Relaxed structures: F-43m GaSb(110) on Pnma Ca2Si(011)

3 cells of GaSb(110) on 1 of Ca2Si(011), with [1-1-2] along [100]; the film is strained by +1.4% and −3.6% in the plane and +0.6% along its normal. The learned potential PET-MAD placed the film on the substrate, for up to three pairs of terminations. DFT then relaxed up to 6 Å on each side of the interface, with the rest of the substrate held and the rest of the film rigid, and the same atoms of each slab alone.

The interface (48 Ca, 33 Ga, 33 Sb and 24 Si atoms), relaxed in r2SCAN+rVV10:
138
Lattice="7.5898 0 0 0 10.2027 0 0 0 61.44" pbc="T T F"
Ca 3.218 3.831 6.912
Ca 0.566 8.937 6.92
Ca 6.279 1.594 7.61
Ca 5.104 6.696 7.61
Si 1.706 1.427 7.861
Si 2.087 6.526 7.858
Ca 0.838 4.049 9.033
Si 5.488 4.102 8.988
Ca 2.957 9.148 9.029
Si 5.892 9.206 8.989
Ca 3.777 2.068 10.255
Ca 0.018 7.175 10.258
Ca 0.188 0.818 10.732
Ca 3.606 5.918 10.731
Ca 6.418 3.941 11.862
Ca 4.967 9.042 11.862
Si 1.874 3.711 11.985
Si 1.921 8.812 11.985
Si 5.669 1.395 13.223
Si 5.716 6.496 13.223
Ca 2.623 1.166 13.345
Ca 1.172 6.267 13.345
Ca 3.94 4.253 14.422
Ca 7.444 9.355 14.422
Ca 0.145 3.12 15.027
Ca 3.65 8.221 15.027
Ca 4.967 1.106 16.104
Ca 6.418 6.207 16.104
Si 1.921 0.877 16.226
Si 1.874 5.978 16.226
Si 5.669 3.662 17.464
Si 5.716 8.763 17.464
Ca 2.623 3.432 17.587
Ca 1.172 8.534 17.587
Ca 7.444 1.419 18.663
Ca 3.94 6.52 18.663
Ca 3.65 0.285 19.269
Ca 0.145 5.386 19.269
Ca 4.967 3.373 20.345
Ca 6.418 8.474 20.345
Si 1.921 3.143 20.468
Si 1.874 8.245 20.468
Si 5.716 0.827 21.705
Si 5.669 5.928 21.705
Ca 1.172 0.598 21.828
Ca 2.623 5.699 21.828
Ca 7.444 3.685 22.904
Ca 3.94 8.787 22.904
Ca 3.65 2.552 23.51
Ca 0.145 7.653 23.51
Ca 6.418 0.538 24.586
Ca 4.967 5.639 24.586
Si 1.874 0.309 24.709
Si 1.921 5.41 24.709
Si 5.716 3.094 25.947
Si 5.669 8.195 25.947
Ca 1.145 2.829 26.042
Ca 2.635 7.993 25.999
Ca 7.49 5.904 27.079
Ca 3.942 0.946 27.199
Ca 3.494 4.763 27.745
Ca 0.111 9.885 27.693
Si 1.834 7.544 28.727
Ca 4.792 7.877 28.811
Si 1.914 2.51 28.886
Ca 6.591 2.899 29.014
Si 5.449 0.332 29.908
Si 6.316 5.715 30.053
Ca 2.493 9.872 30.272
Ca 1.351 5.444 30.824
Ga 4.114 5.307 30.86
Ca 3.336 2.571 31.521
Ca 6.466 8.382 31.698
Ga 6.077 1.341 31.988
Sb 6.177 4.096 32.24
Sb 3.535 7.555 32.328
Sb 0.957 0.765 32.673
Ga 1.479 8.567 33.424
Sb 2.346 4.223 34.325
Sb 4.783 0.783 34.456
Ga 7.374 4.736 34.608
Ga 4.673 8.352 34.609
Ga 2.267 1.643 34.812
Sb 7.191 7.358 34.761
Ga 5.98 1.492 36.728
Ga 3.428 4.857 36.672
Sb 0.925 0.706 36.834
Sb 5.982 4.088 36.765
Sb 3.503 7.477 36.793
Ga 1 8.312 36.824
Sb 4.751 0.691 38.944
Ga 2.226 1.492 38.945
Sb 2.221 4.092 38.944
Ga 7.286 4.892 38.945
Sb 7.281 7.493 38.944
Ga 4.756 8.293 38.945
Sb 0.956 0.691 41.118
Ga 6.021 1.492 41.118
Sb 6.016 4.092 41.118
Ga 3.491 4.892 41.118
Sb 3.486 7.493 41.118
Ga 0.961 8.293 41.118
Sb 4.751 0.691 43.292
Ga 2.226 1.492 43.292
Sb 2.221 4.092 43.292
Ga 7.286 4.892 43.292
Sb 7.281 7.493 43.292
Ga 4.756 8.293 43.292
Sb 0.956 0.691 45.466
Ga 6.021 1.492 45.466
Sb 6.016 4.092 45.466
Ga 3.491 4.892 45.466
Sb 3.486 7.493 45.466
Ga 0.961 8.293 45.466
Sb 4.751 0.691 47.639
Ga 2.226 1.492 47.639
Sb 2.221 4.092 47.639
Ga 7.286 4.892 47.639
Sb 7.281 7.493 47.639
Ga 4.756 8.293 47.639
Sb 0.975 0.697 49.832
Ga 6.035 1.49 49.795
Sb 6.035 4.098 49.832
Ga 3.505 4.891 49.795
Sb 3.505 7.499 49.832
Ga 0.975 8.292 49.795
Sb 4.749 0.68 51.954
Sb 2.219 4.081 51.954
Sb 7.279 7.482 51.954
Ga 2.21 1.467 52.081
Ga 7.27 4.868 52.081
Ga 4.74 8.269 52.081
Ga 6.394 1.786 53.652
Ga 3.864 5.186 53.652
Ga 1.334 8.587 53.652
Sb 1.12 0.85 54.439
Sb 6.18 4.251 54.439
Sb 3.65 7.652 54.439

The strained slab of F-43m GaSb(110) alone (33 Ga and 33 Sb atoms), relaxed in r2SCAN+rVV10:
66
Lattice="7.5898 0 0 0 10.2027 0 0 0 35.84" pbc="T T F"
Sb 1.087 0.897 6.78
Sb 6.146 4.298 6.78
Sb 3.616 7.699 6.78
Ga 6.356 1.83 7.565
Ga 3.826 5.231 7.565
Ga 1.296 8.632 7.565
Ga 2.169 1.526 9.139
Ga 7.229 4.926 9.138
Ga 4.699 8.327 9.139
Sb 4.705 0.737 9.269
Sb 2.176 4.138 9.269
Sb 7.236 7.539 9.269
Sb 0.945 0.761 11.376
Ga 6.003 1.555 11.424
Sb 6.005 4.162 11.376
Ga 3.473 4.956 11.424
Sb 3.475 7.563 11.376
Ga 0.943 8.357 11.424
Sb 4.713 0.756 13.573
Ga 2.188 1.556 13.573
Sb 2.183 4.157 13.573
Ga 7.247 4.957 13.573
Sb 7.242 7.558 13.573
Ga 4.718 8.358 13.573
Sb 0.918 0.756 15.746
Ga 5.982 1.556 15.746
Sb 5.978 4.157 15.746
Ga 3.453 4.957 15.746
Sb 3.447 7.558 15.746
Ga 0.923 8.358 15.746
Sb 4.713 0.756 17.92
Ga 2.188 1.556 17.92
Sb 2.183 4.157 17.92
Ga 7.247 4.957 17.92
Sb 7.242 7.558 17.92
Ga 4.718 8.358 17.92
Sb 0.918 0.756 20.094
Ga 5.982 1.556 20.094
Sb 5.978 4.157 20.094
Ga 3.453 4.957 20.094
Sb 3.447 7.558 20.094
Ga 0.923 8.358 20.094
Sb 4.713 0.756 22.268
Ga 2.188 1.556 22.268
Sb 2.183 4.157 22.268
Ga 7.247 4.957 22.268
Sb 7.242 7.558 22.268
Ga 4.718 8.358 22.268
Ga 5.997 1.555 24.423
Ga 3.467 4.956 24.423
Ga 0.937 8.357 24.423
Sb 0.936 0.761 24.46
Sb 5.996 4.162 24.46
Sb 3.466 7.563 24.46
Sb 4.71 0.745 26.582
Sb 2.18 4.145 26.582
Sb 7.24 7.546 26.582
Ga 2.171 1.532 26.709
Ga 7.231 4.933 26.709
Ga 4.701 8.334 26.709
Ga 6.356 1.85 28.28
Ga 3.826 5.251 28.28
Ga 1.296 8.652 28.28
Sb 1.081 0.915 29.067
Sb 6.141 4.316 29.067
Sb 3.611 7.717 29.067
